Relaxed crystal structures

ZrNCl (P213), relaxed in r2SCAN+rVV10:
{"group": "P2_13", "cell": {"a": 5.768}, "sites": [["Zr", "4a", 0.078, 0.078, 0.078], ["N", "4a", 0.6479, 0.6479, 0.6479], ["Cl", "4a", 0.3406, 0.3406, 0.3406]]}

ZrNBr (P213), relaxed in r2SCAN+rVV10:
{"group": "P2_13", "cell": {"a": 5.897}, "sites": [["Zr", "4a", 0.0837, 0.0837, 0.0837], ["N", "4a", 0.6452, 0.6452, 0.6452], ["Br", "4a", 0.348, 0.348, 0.348]]}

Zr2SiN3Cl3 (P31m), relaxed in r2SCAN+rVV10:
{"group": "P31m", "cell": {"a": 5.817, "c": 5.176}, "sites": [["Si", "1a", 0, 0, 0.5694], ["Zr", "2b", "1/3", "2/3", 0.461], ["N", "3c", 0.2917, 0, 0.4878], ["Cl", "1a", 0, 0, 0.9655], ["Cl", "2b", "1/3", "2/3", -0.0216]]}

MgZr2N2Cl4 (P-3m1), relaxed in r2SCAN+rVV10:
{"group": "P-3m1", "cell": {"a": 3.608, "c": 15.077}, "sites": [["Zr", "2d", "1/3", "2/3", 0.0868], ["N", "2d", "1/3", "2/3", 0.9432], ["Cl", "2c", 0, 0, 0.2062], ["Cl", "2d", "1/3", "2/3", 0.5911], ["Mg", "1b", 0, 0, 0.5]]}

ZnZr2N2Cl4 (Pmm2), relaxed in r2SCAN+rVV10:
{"group": "Pmm2", "cell": {"a": 4.027, "b": 3.582, "c": 13.148}, "sites": [["Zr", "1b", 0, 0.5, 0.0684], ["Zr", "1c", 0.5, 0, 0.9289], ["N", "1a", 0, 0, 0.9776], ["N", "1d", 0.5, 0.5, 0.02], ["Cl", "1a", 0, 0, 0.2141], ["Cl", "1d", 0.5, 0.5, 0.7836], ["Cl", "1d", 0.5, 0.5, 0.4009], ["Zn", "1b", 0, 0.5, 0.4893], ["Cl", "1a", 0, 0, 0.5947]]}
